Relaxed point defects in Zn2WO4 (C2/c)

Each is one defect in a periodic cell, named by the atoms that it adds and removes. Nearby atoms may have rearranged, and its site needn't be the most stable one. Unless it was free, the lattice is the bulk crystal's, which may come from another functional.

N in place of one O atom (NO39W10Zn20, charge +1), loosely relaxed in r2SCAN:
70
Lattice="0.0965 -5.4507 -8.6601 0.0965 5.4507 -8.6601 9.9551 0 -4.3557" pbc="T T T"
O 6.052 0.54 -18.807
Zn 9.339 -1.291 -17.522
Zn 6.848 1.388 -17.17
O 5.032 -0.537 -16.662
W 3.619 1.121 -16.268
O 2.291 -0.62 -15.906
Zn 7.91 1.063 -15.104
Zn 5.926 -1.261 -15.041
O 4.025 0.52 -14.501
O 4.02 -2.241 -14.401
O 7.926 3.199 -14.395
W 2.635 -1.137 -14.149
O 9.184 -2.197 -13.891
O 1.311 -2.259 -13.751
O 1.287 0.479 -13.806
O 5.261 3.189 -13.762
O 9.14 0.548 -13.657
Zn 7.245 -1.272 -13.076
Zn 4.984 1.244 -12.909
Zn 8.835 -4.053 -12.834
O 0.417 2.454 -12.466
O 6.896 -3.18 -12.256
O 2.967 -0.47 -12.314
O 3.093 2.21 -12.276
O 6.97 4.92 -12.307
W 1.73 1.083 -12.058
W 5.567 -4.321 -11.912
W 9.585 1.04 -11.859
O 4.219 -3.192 -11.58
O 0.177 -0.397 -11.577
O 8.339 -0.775 -11.481
O 8.209 2.124 -11.519
Zn 2.322 -4.155 -10.989
Zn 6.304 1.301 -10.968
Zn 3.848 -1.324 -10.681
Zn 7.825 4.159 -10.694
O 1.928 -2.124 -10.175
O 1.843 0.76 -10.21
O 9.989 0.41 -10.113
O 5.911 3.188 -10.091
W 0.548 -1.049 -9.817
W 4.574 4.329 -9.765
W 8.51 -1.183 -9.63
O 3.169 -4.906 -9.374
O 7.036 -2.214 -9.363
O 7.18 0.479 -9.352
O 3.223 3.201 -9.443
N 9.793 -2.526 -9.344
Zn 5.254 -1.229 -8.817
Zn 1.333 3.987 -8.832
Zn 2.931 1.243 -8.593
O 1.019 -0.556 -8.033
O 4.839 -3.172 -7.915
O 8.883 -0.519 -7.888
O 8.88 2.24 -7.942
O 0.954 2.185 -7.806
W 7.536 1.126 -7.574
O 2.172 -3.213 -7.265
O 6.195 2.266 -7.255
O 6.113 -0.499 -7.169
Zn 4.272 1.314 -6.658
Zn 0.236 -4.011 -6.596
Zn 2.095 -1.155 -6.498
Zn 9.641 -1.139 -6.198
O 7.922 0.559 -5.796
W 6.492 -1.111 -5.412
O 5.103 0.546 -5.02
Zn 3.289 -1.34 -4.501
Zn 0.821 1.28 -4.162
O 4.092 -0.534 -2.872

N in place of one O atom (NO39W10Zn20, atomic moments summing to 1 μB), loosely relaxed in r2SCAN:
70
Lattice="0.0965 -5.4507 -8.6601 0.0965 5.4507 -8.6601 9.9551 0 -4.3557" pbc="T T T"
O 6.029 0.567 -18.804
Zn 9.304 -1.348 -17.457
Zn 6.872 1.366 -17.195
O 5.024 -0.495 -16.66
W 3.623 1.147 -16.24
O 2.27 -0.535 -15.886
Zn 8.238 1.233 -15.323
Zn 0.342 1.282 -15.289
Zn 5.903 -1.194 -15.025
Zn 9.79 3.977 -14.958
O 3.994 -2.243 -14.453
O 4.042 0.56 -14.494
O 7.913 3.207 -14.401
W 2.62 -1.145 -14.129
O 1.282 -2.289 -13.855
O 9.209 0.537 -13.789
O 9.254 -2.203 -13.664
O 1.236 0.507 -13.73
O 5.234 3.197 -13.735
Zn 7.34 -1.354 -13.194
Zn 8.882 -4.128 -12.873
Zn 4.814 1.367 -12.822
O 2.997 -0.559 -12.372
O 2.93 2.259 -12.293
O 6.929 4.925 -12.285
O 6.947 -3.2 -12.248
W 1.596 1.111 -11.966
W 5.584 -4.305 -11.924
W 9.297 1.009 -11.867
O 8.511 2.566 -11.75
O 4.251 -3.159 -11.585
O 0.236 2.214 -11.629
O 0.262 -0.544 -11.545
O 8.042 -0.499 -11.506
Zn 2.326 -4.002 -11.006
Zn 3.854 -1.252 -10.714
Zn 5.867 1.051 -10.745
Zn 7.835 4.176 -10.672
O 2.068 0.555 -10.23
O 9.822 -2.261 -10.083
O 1.985 -2.185 -10.067
O 5.908 3.194 -10.069
O 9.738 0.499 -10.03
W 4.592 4.351 -9.769
W 8.507 -1.123 -9.685
W 0.616 -1.035 -9.737
O 3.226 3.233 -9.462
O 3.083 -4.906 -9.358
O 7.09 -2.206 -9.436
O 7.095 0.553 -9.296
Zn 1.454 4.516 -9.038
Zn 5.222 -1.224 -8.795
Zn 3.197 1.253 -8.738
O 4.837 -3.153 -7.957
O 8.842 -0.626 -7.913
N 1.114 -0.365 -7.942
O 8.927 2.202 -7.864
O 1.31 1.063 -7.78
W 7.548 1.125 -7.541
O 2.169 -3.202 -7.23
O 6.103 -0.518 -7.152
O 6.249 2.306 -7.227
Zn 4.378 1.367 -6.717
Zn 1.82 -1.3 -6.346
O 7.885 0.535 -5.775
W 6.472 -1.117 -5.391
O 5.096 0.563 -5.027
Zn 3.151 -1.211 -4.444
Zn 0.89 1.241 -4.242
O 4.099 -0.509 -2.865

N in place of one O atom (NO79W20Zn40, charge -1), relaxed in r2SCAN:
140
Lattice="-1.8366 0 -12.985 -5.8958 -10.9014 -4.3146 -7.9254 10.9014 0.0205" pbc="T T T"
O -9.651 -5.935 -15.855
O -9.61 -3.178 -15.936
O -13.533 2.242 -15.91
O -13.554 -0.552 -15.814
Zn -11.512 -4.154 -15.292
Zn -7.618 -9.523 -15.208
Zn -9.945 -1.303 -14.982
Zn -6.147 -6.826 -14.907
N -7.946 -7.728 -14.378
O -7.908 -4.873 -14.447
O -11.824 0.546 -14.431
O -11.844 -2.232 -14.346
W -9.238 -6.587 -14.065
W -5.296 -1.112 -14.061
W -13.2 -1.117 -14.033
W -9.253 4.33 -14.047
O -6.645 -2.235 -13.744
O -6.679 0.545 -13.664
O -10.607 3.209 -13.733
O -10.667 5.981 -13.655
O -10.74 -4.833 -13.622
O -14.589 0.524 -13.633
Zn -8.566 -1.304 -13.108
Zn -12.522 4.183 -13.141
Zn -2.978 1.241 -12.858
Zn -7.038 -4.158 -12.817
Zn -10.976 1.31 -12.807
Zn -7.014 6.767 -12.83
O -8.904 -5.955 -12.265
O -12.82 -0.549 -12.258
O -4.92 -0.538 -12.288
O -8.895 4.916 -12.276
O -8.934 -3.193 -12.191
O -12.863 2.225 -12.18
O -4.951 2.241 -12.211
O -8.942 7.696 -12.212
W -10.283 -4.328 -11.886
W -14.218 1.109 -11.863
W -6.3 1.125 -11.891
W -10.287 6.569 -11.886
O -3.714 -3.211 -11.588
O -7.652 2.246 -11.565
O -7.633 -8.668 -11.539
O -11.63 -3.21 -11.493
O -7.697 -0.537 -11.491
O -11.665 4.911 -11.487
Zn -5.629 -4.148 -10.96
Zn -9.566 1.301 -10.954
Zn -8.027 -6.722 -10.677
Zn -4.051 -1.295 -10.675
Zn -11.98 -1.313 -10.623
Zn -8.035 4.162 -10.649
O -9.91 -4.931 -10.094
O -13.847 0.518 -10.091
O -5.927 0.54 -10.119
O -9.908 5.997 -10.114
O -5.966 -2.235 -10.035
O -9.943 3.211 -10.032
W -7.317 -1.112 -9.718
W -11.292 4.336 -9.713
O -8.666 -2.238 -9.397
O -12.645 3.217 -9.388
O -4.782 3.25 -9.404
O -8.658 8.66 -9.411
O -4.754 -4.908 -9.344
O -8.71 0.545 -9.329
Zn -6.646 -6.733 -8.792
Zn -10.578 -1.31 -8.768
Zn -2.649 -1.3 -8.815
Zn -6.574 4.177 -8.838
Zn -9.036 -4.166 -8.496
Zn -13.005 1.306 -8.469
Zn -5.045 1.39 -8.537
Zn -9.032 6.755 -8.496
O -6.999 -8.657 -7.895
O -10.944 -3.218 -7.857
O -3.027 -3.208 -7.903
O -6.955 -0.534 -7.947
O -6.996 2.253 -7.877
O -10.907 4.918 -7.946
W -4.379 -4.328 -7.571
W -8.337 1.128 -7.558
O -5.725 -3.201 -7.252
O -5.754 -5.98 -7.178
O -1.79 -0.552 -7.183
O -9.726 -0.532 -7.16
O -9.694 2.242 -7.233
O -5.788 4.918 -7.153
Zn -3.672 1.298 -6.656
Zn -7.643 -4.143 -6.631
Zn -11.604 1.321 -6.608
Zn -7.623 6.745 -6.64
Zn -6.088 -1.289 -6.329
Zn -10.045 4.161 -6.317
O -3.994 -4.899 -5.8
O -7.961 0.544 -5.786
O -8.005 -2.24 -5.72
O -11.952 3.227 -5.71
O -4.042 3.204 -5.72
O -8.009 8.645 -5.696
W -5.382 -6.558 -5.394
W -9.351 -1.114 -5.389
W -1.428 -1.127 -5.408
W -5.38 4.335 -5.397
O -6.722 -7.697 -5.086
O -10.706 -2.231 -5.072
O -2.786 -2.238 -5.087
O -6.735 3.213 -5.061
O -6.775 -4.908 -5.029
O -10.739 0.54 -4.997
O -2.819 0.535 -5.024
O -6.794 5.992 -4.989
Zn -8.624 -6.766 -4.463
Zn -4.703 -1.323 -4.46
Zn -8.635 4.139 -4.463
Zn -12.633 -1.275 -4.428
Zn -7.094 1.304 -4.165
Zn -3.178 -4.154 -4.145
O -5.011 -5.977 -3.632
O -5.072 -3.218 -3.565
O -8.962 -0.542 -3.622
O -1.058 -0.54 -3.636
O -8.999 2.231 -3.551
O -5.019 4.914 -3.616
W -2.452 1.119 -3.257
W -6.444 -4.332 -3.241
W -10.362 1.119 -3.223
W -6.405 6.567 -3.228
O -3.837 -0.537 -2.851
O -3.801 2.243 -2.94
O -7.747 7.699 -2.895
O -7.793 4.911 -2.831
Zn -5.704 1.303 -2.3
Zn -9.671 6.761 -2.296
Zn -4.137 4.159 -2.007
Zn -8.105 9.608 -2
O -2.077 0.547 -1.481
O -6.038 5.985 -1.451
O -2.103 -2.23 -1.392
O -6.064 3.209 -1.375

Li in place of one Zn atom (LiO40W10Zn19, charge +1), loosely relaxed in r2SCAN:
70
Lattice="0.0965 -5.4507 -8.6601 0.0965 5.4507 -8.6601 9.9551 0 -4.3557" pbc="T T T"
O 6.054 0.422 -18.737
Zn 9.349 -1.275 -17.491
Zn 6.923 1.241 -17.123
O 5.048 -0.629 -16.621
W 3.642 1.082 -16.271
O 2.229 -0.55 -15.834
Zn 8.43 1.367 -15.333
Li 0.725 1.517 -15.091
Zn 5.81 -1.46 -14.995
O 4.028 0.506 -14.506
O 3.974 -2.277 -14.395
O 8.024 3.289 -14.422
W 2.616 -1.14 -14.069
O 9.417 -2.344 -13.846
O 5.322 3.193 -13.776
Zn 7.612 -2.861 -13.738
O 1.277 -2.264 -13.74
O 9.183 0.507 -13.699
O 1.318 0.516 -13.638
Zn 4.907 1.339 -12.972
Zn 6.745 -0.497 -12.914
O 3.072 -0.593 -12.304
O 6.987 4.883 -12.302
O 3.126 2.162 -12.223
O 6.868 -3.255 -12.022
W 1.705 1.093 -11.906
W 9.586 1.078 -11.934
W 5.546 -4.431 -11.827
O 8.213 2.197 -11.617
O 0.385 2.252 -11.59
O 4.178 -3.327 -11.531
O 8.173 -0.595 -11.55
O 0.305 -0.549 -11.514
Zn 6.373 1.341 -11.038
Zn 2.275 -4.197 -10.95
Zn 3.916 -1.386 -10.695
Zn 7.866 4.132 -10.708
O 9.937 0.497 -10.161
O 9.898 -2.271 -10.115
O 2.079 -2.239 -10.059
O 2.05 0.511 -10.123
O 5.902 3.088 -10.117
W 8.552 -1.169 -9.776
W 0.714 -1.132 -9.753
W 4.579 4.238 -9.723
O 3.182 -5.006 -9.358
O 7.223 -2.298 -9.404
O 7.091 0.457 -9.429
O 3.215 3.135 -9.397
Zn 5.335 -1.357 -8.847
Zn 1.352 4.099 -8.816
Zn 2.867 1.251 -8.49
O 1.016 -0.551 -7.964
O 8.885 -0.538 -7.999
O 8.8 2.236 -7.998
O 4.924 -3.283 -7.94
O 0.958 2.218 -7.886
W 7.458 1.089 -7.685
O 6.111 2.232 -7.359
O 2.232 -3.214 -7.312
O 6.11 -0.549 -7.206
Zn 4.157 1.174 -6.569
Zn 9.849 -1.206 -6.392
Zn 1.878 -1.299 -6.348
O 7.774 0.693 -5.854
W 6.551 -1.09 -5.421
O 5.128 0.536 -4.984
Zn 3.246 -1.348 -4.466
Zn 0.774 1.291 -4.154
O 4.11 -0.638 -2.837

Li in place of one Zn atom (LiO40W10Zn19, atomic moments summing to 0.7 μB), loosely relaxed in r2SCAN:
70
Lattice="0.0965 -5.4507 -8.6601 0.0965 5.4507 -8.6601 9.9551 0 -4.3557" pbc="T T T"
O 6.018 0.514 -18.782
Zn 9.322 -1.259 -17.504
Zn 6.904 1.297 -17.188
O 5.001 -0.557 -16.617
W 3.648 1.136 -16.233
O 2.205 -0.499 -15.818
Zn 8.248 1.188 -15.296
Li 0.728 1.55 -15.086
Zn 9.752 3.998 -15.07
Zn 5.952 -1.303 -15.024
O 3.997 0.561 -14.461
O 3.966 -2.204 -14.379
O 7.933 3.227 -14.388
W 2.604 -1.098 -14.054
Zn 9.87 -4.453 -14.007
O 5.234 3.236 -13.766
O 9.398 -2.405 -13.731
O 1.275 -2.248 -13.722
O 9.152 0.507 -13.69
O 1.219 0.513 -13.618
Zn 7.433 -1.511 -13.203
Zn 4.846 1.34 -12.86
O 3.014 -0.53 -12.283
O 6.938 4.922 -12.296
O 2.956 2.253 -12.238
O 6.842 -3.14 -12.126
W 5.574 -4.326 -11.898
W 1.621 1.114 -11.892
W 9.484 1.128 -11.928
O 4.154 -3.266 -11.582
O 8.152 -0.565 -11.555
O 0.26 2.238 -11.552
O 8.114 2.22 -11.604
O 0.218 -0.558 -11.478
Zn 6.213 1.24 -10.996
Zn 2.297 -4.056 -10.934
Zn 3.92 -1.302 -10.705
Zn 7.738 4.106 -10.658
O 9.884 0.564 -10.157
O 9.879 -2.242 -10.128
O 2.001 0.573 -10.117
O 5.842 3.182 -10.05
O 2.05 -2.174 -10.045
W 8.535 -1.138 -9.786
W 0.657 -1.095 -9.711
W 4.515 4.335 -9.734
O 7.2 -2.268 -9.418
O 7.096 0.499 -9.398
O 3.103 3.269 -9.418
O 3.171 -4.897 -9.337
Zn 5.293 -1.323 -8.831
Zn 1.249 4.209 -8.777
Zn 2.78 1.363 -8.472
O 8.91 -0.536 -8.018
O 4.923 -3.219 -7.897
O 0.992 -0.482 -7.945
O 8.793 2.244 -7.936
O 0.834 2.312 -7.935
W 7.429 1.112 -7.636
O 2.222 -3.162 -7.286
O 6.081 2.229 -7.324
O 6.103 -0.539 -7.199
Zn 4.186 1.33 -6.611
Zn 1.86 -1.244 -6.354
O 7.871 0.571 -5.878
W 6.483 -1.086 -5.406
O 5.126 0.574 -5.031
Zn 3.193 -1.287 -4.45
Zn 0.72 1.314 -4.126
O 4.062 -0.553 -2.847

Li in place of one Zn atom (LiO80W20Zn39, charge -1), loosely relaxed in r2SCAN:
140
Lattice="-1.8366 0 -12.985 -5.8958 -10.9014 -4.3146 -7.9254 10.9014 0.0205" pbc="T T T"
Zn -14.848 -0.938 -17.232
O -9.609 -3.215 -15.909
O -13.519 2.27 -15.9
O -9.644 -5.99 -15.834
O -13.569 -0.527 -15.788
Zn -11.552 -4.158 -15.275
Li -7.24 -9.373 -15.07
Zn -5.979 -6.733 -14.995
Zn -9.96 -1.307 -14.974
O -7.883 -4.913 -14.454
O -7.922 -7.691 -14.411
O -11.819 0.553 -14.423
O -11.851 -2.225 -14.342
W -9.255 -6.579 -14.067
W -5.3 -1.112 -14.075
W -13.203 -1.102 -14.014
W -9.249 4.349 -14.037
O -6.663 -2.234 -13.76
O -10.664 -4.913 -13.661
O -6.692 0.555 -13.665
O -10.607 3.234 -13.718
O -10.654 6.005 -13.656
O -14.573 0.519 -13.59
Zn -8.548 -1.296 -13.123
Zn -12.52 4.138 -13.102
Zn -2.75 1 -12.909
Zn -7.02 -4.14 -12.832
Zn -10.958 1.306 -12.801
Zn -7.09 6.876 -12.798
O -8.879 -5.996 -12.292
O -4.943 -0.542 -12.295
O -8.889 4.951 -12.269
O -8.932 -3.217 -12.211
O -12.799 -0.539 -12.239
O -12.857 2.241 -12.167
O -4.945 2.242 -12.167
O -8.996 7.776 -12.207
W -10.28 -4.343 -11.893
W -14.215 1.116 -11.86
W -6.286 1.125 -11.894
W -10.298 6.599 -11.884
O -7.643 -8.661 -11.557
O -11.629 -3.226 -11.555
O -3.749 -3.213 -11.581
O -7.652 2.247 -11.562
O -7.706 -0.542 -11.491
O -11.673 4.918 -11.485
Zn -5.631 -4.147 -10.955
Zn -9.523 1.318 -10.972
Zn -8.007 -6.748 -10.667
Zn -4.041 -1.274 -10.688
Zn -8.009 4.163 -10.669
Zn -11.985 -1.315 -10.618
O -9.893 -4.917 -10.116
O -13.854 0.517 -10.084
O -5.93 0.524 -10.117
O -9.917 6.019 -10.113
O -5.976 -2.245 -10.035
O -9.928 3.232 -10.044
W -7.323 -1.118 -9.725
W -11.287 4.339 -9.717
O -8.673 -2.245 -9.394
O -12.63 3.21 -9.387
O -4.722 3.216 -9.417
O -8.652 8.666 -9.378
O -4.767 -4.919 -9.334
O -8.72 0.535 -9.327
Zn -6.629 -6.753 -8.787
Zn -10.579 -1.306 -8.774
Zn -2.632 -1.28 -8.828
Zn -6.621 4.143 -8.797
Zn -9.023 -4.155 -8.498
Zn -13.033 1.3 -8.454
Zn -5.082 1.304 -8.499
Zn -9.047 6.753 -8.483
O -6.953 -0.537 -7.952
O -7.006 -8.671 -7.893
O -10.939 -3.221 -7.866
O -3.036 -3.209 -7.893
O -6.995 2.239 -7.882
O -10.903 4.917 -7.946
W -4.382 -4.336 -7.565
W -8.347 1.116 -7.555
O -5.757 -6.01 -7.165
O -5.737 -3.223 -7.242
O -9.735 -0.532 -7.157
O -1.798 -0.541 -7.18
O -9.699 2.239 -7.241
O -5.761 4.901 -7.169
Zn -3.663 1.304 -6.657
Zn -7.659 -4.155 -6.612
Zn -11.621 1.282 -6.595
Zn -7.652 6.741 -6.617
Zn -6.121 -1.31 -6.325
Zn -10.049 4.143 -6.321
O -3.996 -4.912 -5.797
O -7.963 0.548 -5.788
O -7.99 -2.236 -5.721
O -11.936 3.205 -5.701
O -4.028 3.214 -5.719
O -8.013 8.645 -5.703
W -5.372 -6.584 -5.391
W -9.365 -1.131 -5.383
W -1.441 -1.128 -5.411
W -5.379 4.331 -5.395
O -10.666 -2.28 -5.108
O -2.795 -2.252 -5.098
O -6.731 3.212 -5.071
O -6.689 -7.729 -5.033
O -6.781 -4.93 -5.011
O -10.745 0.532 -4.984
O -2.835 0.523 -5.035
O -6.774 5.983 -5
Zn -8.582 -6.883 -4.477
Zn -4.712 -1.302 -4.483
Zn -8.646 4.14 -4.454
Zn -3.157 -4.147 -4.168
Zn -7.114 1.295 -4.159
O -4.999 -5.979 -3.628
O -5.072 -3.219 -3.566
O -1.075 -0.55 -3.642
O -8.977 -0.549 -3.613
O -5.004 4.908 -3.618
O -8.996 2.23 -3.538
W -2.474 1.113 -3.257
W -6.427 -4.339 -3.244
W -10.364 1.121 -3.217
W -6.389 6.557 -3.226
O -3.826 2.239 -2.963
O -3.864 -0.544 -2.866
O -7.744 7.685 -2.908
O -7.786 4.909 -2.832
Zn -5.72 1.303 -2.297
Zn -9.678 6.762 -2.288
Zn -8 9.571 -2.08
Zn -4.121 4.155 -1.997
O -2.131 0.546 -1.498
O -2.122 -2.24 -1.397
O -6.07 3.221 -1.368
O -6.026 5.997 -1.447

Sb in place of one W atom (O40SbW9Zn20, charge -1), loosely relaxed in r2SCAN:
70
Lattice="0.0965 -5.4507 -8.6601 0.0965 5.4507 -8.6601 9.9551 0 -4.3557" pbc="T T T"
O 6.04 0.577 -18.816
Zn 9.315 -1.281 -17.528
Zn 6.908 1.312 -17.196
O 5.037 -0.514 -16.65
W 3.636 1.143 -16.259
O 2.254 -0.523 -15.869
Zn 0.382 1.306 -15.313
Zn 8.291 1.329 -15.327
Zn 5.89 -1.295 -15.035
O 4.015 0.559 -14.488
O 3.995 -2.221 -14.427
O 7.925 3.219 -14.429
W 2.639 -1.105 -14.104
O 9.215 -2.267 -13.829
O 1.298 -2.23 -13.76
O 9.151 0.49 -13.784
O 5.228 3.234 -13.757
O 1.255 0.551 -13.698
Zn 7.321 -1.231 -13.201
Zn 8.845 -4.136 -12.872
Zn 4.86 1.271 -12.832
O 6.941 -3.185 -12.257
O 3.025 -0.522 -12.33
O 6.972 4.932 -12.317
O 2.964 2.257 -12.235
W 5.593 -4.306 -11.928
W 1.622 1.122 -11.918
Sb 9.539 1.053 -11.944
O 4.237 -3.182 -11.619
O 0.249 -0.562 -11.558
O 0.267 2.235 -11.598
O 8.091 2.251 -11.639
O 8.171 -0.54 -11.539
Zn 6.366 1.345 -11.058
Zn 2.319 -4.14 -10.995
Zn 7.902 4.053 -10.773
Zn 3.869 -1.28 -10.694
O 2 0.531 -10.159
O 9.865 -2.265 -10.054
O 1.963 -2.231 -10.074
O 9.923 0.498 -10.1
O 5.91 3.234 -10.08
W 0.59 -1.119 -9.786
W 4.564 4.353 -9.763
W 8.534 -1.118 -9.741
O 7.161 -2.227 -9.453
O 3.186 -4.873 -9.371
O 7.125 0.535 -9.364
O 3.217 3.236 -9.445
Zn 5.251 -1.269 -8.825
Zn 1.236 4.039 -8.757
Zn 2.766 1.326 -8.464
O 8.878 -0.56 -7.969
O 0.955 -0.544 -7.985
O 4.891 -3.183 -7.903
O 1.04 2.241 -7.899
O 8.864 2.239 -7.929
W 7.51 1.125 -7.607
O 2.189 -3.187 -7.269
O 6.167 2.258 -7.285
O 6.107 -0.523 -7.195
Zn 4.272 1.28 -6.694
Zn 9.771 -1.271 -6.356
Zn 1.81 -1.252 -6.326
O 7.88 0.549 -5.828
W 6.491 -1.105 -5.422
O 5.114 0.562 -5.038
Zn 3.241 -1.297 -4.488
Zn 0.848 1.323 -4.212
O 4.092 -0.514 -2.875

Sb in place of one W atom (O40SbW9Zn20, charge -3), loosely relaxed in r2SCAN:
70
Lattice="0.0965 -5.4507 -8.6601 0.0965 5.4507 -8.6601 9.9551 0 -4.3557" pbc="T T T"
O 6.031 0.572 -18.823
Zn 9.333 -1.247 -17.423
Zn 6.914 1.377 -17.238
O 5.014 -0.517 -16.634
W 3.648 1.149 -16.237
O 2.303 -0.492 -15.849
Zn 8.312 1.232 -15.43
Zn 0.364 1.259 -15.248
Zn 5.895 -1.358 -15.052
O 4.065 0.588 -14.475
O 4.033 -2.209 -14.437
O 7.901 3.128 -14.368
W 2.679 -1.091 -14.08
O 9.066 0.086 -14.083
O 9.303 -2.495 -13.786
O 5.205 3.233 -13.754
O 1.36 -2.228 -13.725
O 1.345 0.564 -13.699
Zn 7.421 -1.195 -13.306
Zn 8.85 -4.234 -12.827
Zn 4.88 1.218 -12.75
O 6.945 -3.247 -12.269
O 3.152 -0.498 -12.335
O 6.93 4.908 -12.305
O 2.999 2.228 -12.205
W 5.576 -4.329 -11.956
Sb 9.513 1.317 -11.957
W 1.643 1.078 -11.872
O 4.229 -3.202 -11.656
O 0.505 -0.618 -11.637
O 0.277 2.202 -11.575
O 8.006 -0.732 -11.506
O 8.129 2.519 -11.278
Zn 2.292 -4.079 -10.987
Zn 6.441 1.508 -11.031
Zn 3.788 -1.331 -10.619
Zn 7.905 4.324 -10.648
O 2.012 -2.246 -10.187
O 9.866 -2.31 -10.081
O 9.886 0.439 -10.087
O 2.033 0.555 -10.115
O 5.865 3.244 -9.979
W 8.558 -1.11 -9.818
W 0.544 -1.193 -9.727
W 4.527 4.377 -9.75
O 3.178 3.257 -9.464
O 3.184 -4.855 -9.368
O 7.176 -2.219 -9.352
O 7.121 0.538 -9.351
Zn 5.345 -1.287 -8.899
Zn 1.233 4.09 -8.742
Zn 2.738 1.385 -8.423
O 1.064 -0.686 -8.044
O 4.904 -3.185 -7.904
O 8.837 -0.561 -7.928
O 8.872 2.235 -7.923
O 1.176 2.42 -7.733
W 7.554 1.07 -7.6
O 2.194 -3.197 -7.252
O 6.189 2.198 -7.256
O 6.112 -0.568 -7.187
Zn 4.319 1.253 -6.734
Zn 9.773 -1.28 -6.37
Zn 1.778 -1.246 -6.31
O 7.872 0.491 -5.794
W 6.493 -1.142 -5.422
O 5.102 0.541 -5.057
Zn 3.227 -1.366 -4.478
Zn 0.835 1.241 -4.208
O 4.093 -0.536 -2.885

Sb in place of one W atom (O40SbW9Zn20, charge -2, atomic moments summing to 0.9 μB), loosely relaxed in r2SCAN:
70
Lattice="0.0965 -5.4507 -8.6601 0.0965 5.4507 -8.6601 9.9551 0 -4.3557" pbc="T T T"
O 6.044 0.56 -18.799
Zn 9.324 -1.272 -17.495
Zn 6.947 1.358 -17.22
O 5.035 -0.541 -16.63
W 3.658 1.125 -16.244
O 2.279 -0.534 -15.858
Zn 0.387 1.284 -15.304
Zn 8.31 1.309 -15.341
Zn 5.899 -1.345 -15.026
O 4.032 0.554 -14.472
O 4.016 -2.226 -14.417
O 7.927 3.2 -14.407
W 2.656 -1.114 -14.084
O 1.322 -2.252 -13.753
O 9.226 -2.299 -13.775
O 9.158 0.443 -13.798
O 1.287 0.543 -13.706
O 5.231 3.22 -13.746
Zn 7.348 -1.216 -13.203
Zn 8.841 -4.141 -12.848
Zn 4.854 1.252 -12.796
O 3.055 -0.536 -12.32
O 6.962 4.909 -12.302
O 6.95 -3.215 -12.233
O 2.978 2.231 -12.232
W 5.594 -4.329 -11.918
W 1.621 1.096 -11.904
Sb 9.553 1.074 -11.931
O 4.24 -3.207 -11.613
O 0.328 -0.555 -11.588
O 0.274 2.231 -11.593
O 8.098 2.266 -11.607
O 8.153 -0.559 -11.522
Zn 6.384 1.351 -11.052
Zn 2.311 -4.105 -10.948
Zn 7.933 4.05 -10.764
Zn 3.812 -1.318 -10.634
O 9.892 -2.291 -10.082
O 1.971 -2.242 -10.11
O 2.018 0.541 -10.144
O 9.927 0.459 -10.058
O 5.92 3.217 -10.051
W 0.572 -1.117 -9.754
W 8.591 -1.112 -9.751
W 4.577 4.345 -9.75
O 3.218 3.234 -9.451
O 3.203 -4.886 -9.36
O 7.179 -2.231 -9.395
O 7.133 0.543 -9.352
Zn 5.346 -1.306 -8.879
Zn 1.242 4.056 -8.757
Zn 2.766 1.358 -8.447
O 1.008 -0.559 -7.984
O 4.917 -3.209 -7.889
O 8.827 -0.553 -7.91
O 8.882 2.236 -7.908
O 1.048 2.272 -7.906
W 7.541 1.096 -7.595
O 2.209 -3.201 -7.268
O 6.182 2.232 -7.262
O 6.094 -0.535 -7.182
Zn 4.315 1.249 -6.715
Zn 9.773 -1.273 -6.357
Zn 1.839 -1.275 -6.33
O 7.87 0.539 -5.793
W 6.492 -1.116 -5.418
O 5.117 0.55 -5.029
Zn 3.241 -1.329 -4.47
Zn 0.86 1.293 -4.175
O 4.112 -0.54 -2.869

Ag in place of one Zn atom (AgO40W10Zn19, charge -1), loosely relaxed in r2SCAN:
70
Lattice="0.0965 -5.4507 -8.6601 0.0965 5.4507 -8.6601 9.9551 0 -4.3557" pbc="T T T"
Ag 9.622 0.487 -19.411
O 6.084 0.547 -18.846
Zn 9.361 -1.346 -17.464
Zn 6.97 1.292 -17.233
O 5.06 -0.579 -16.657
W 3.693 1.113 -16.259
O 2.331 -0.538 -15.832
Zn 8.375 1.306 -15.367
Zn 5.921 -1.306 -15.03
O 4.069 0.559 -14.47
O 7.932 3.22 -14.448
O 4.042 -2.203 -14.345
W 2.686 -1.076 -14.046
O 5.213 3.209 -13.851
O 9.263 -2.257 -13.745
O 1.332 -2.21 -13.728
O 9.182 0.542 -13.715
O 1.383 0.571 -13.608
Zn 7.35 -1.345 -13.188
Zn 9.03 -4.174 -13.01
Zn 4.891 1.362 -12.864
O 6.884 4.878 -12.366
O 6.922 -3.203 -12.263
O 3.087 -0.522 -12.261
O 3.036 2.263 -12.182
W 5.593 -4.338 -11.953
W 1.688 1.136 -11.87
W 9.531 1.141 -11.945
O 4.219 -3.236 -11.612
O 8.15 -0.529 -11.556
O 8.158 2.246 -11.623
O 0.267 -0.531 -11.493
O 0.328 2.269 -11.541
Zn 2.35 -4.15 -10.986
Zn 6.264 1.299 -11.006
Zn 3.917 -1.323 -10.681
Zn 7.767 4.094 -10.744
O 9.894 0.589 -10.167
O 1.982 -2.243 -10.064
O 9.87 -2.208 -10.097
O 2.024 0.53 -10.088
O 5.98 3.248 -10.099
W 8.533 -1.104 -9.782
W 4.564 4.321 -9.769
W 0.654 -1.103 -9.721
O 3.303 3.137 -9.503
O 3.213 -4.924 -9.372
O 7.187 -2.237 -9.446
O 7.13 0.555 -9.399
Zn 5.292 -1.376 -8.834
Zn 2.757 1.444 -8.461
Zn 0.804 4.628 -8.529
O 8.91 -0.515 -8.009
O 5.012 -3.281 -7.934
O 0.979 -0.514 -7.947
O 0.869 2.326 -7.91
O 8.84 2.278 -7.947
W 7.488 1.131 -7.632
O 2.35 -3.127 -7.354
O 6.103 -0.521 -7.251
O 6.135 2.245 -7.32
Zn 4.194 1.336 -6.643
Zn 9.816 -1.308 -6.385
Zn 1.77 -1.455 -6.336
O 7.844 0.562 -5.871
W 6.468 -1.118 -5.482
O 5.089 0.546 -5.07
Zn 3.176 -1.255 -4.486
Zn 0.835 1.277 -4.187
O 4.087 -0.541 -2.88
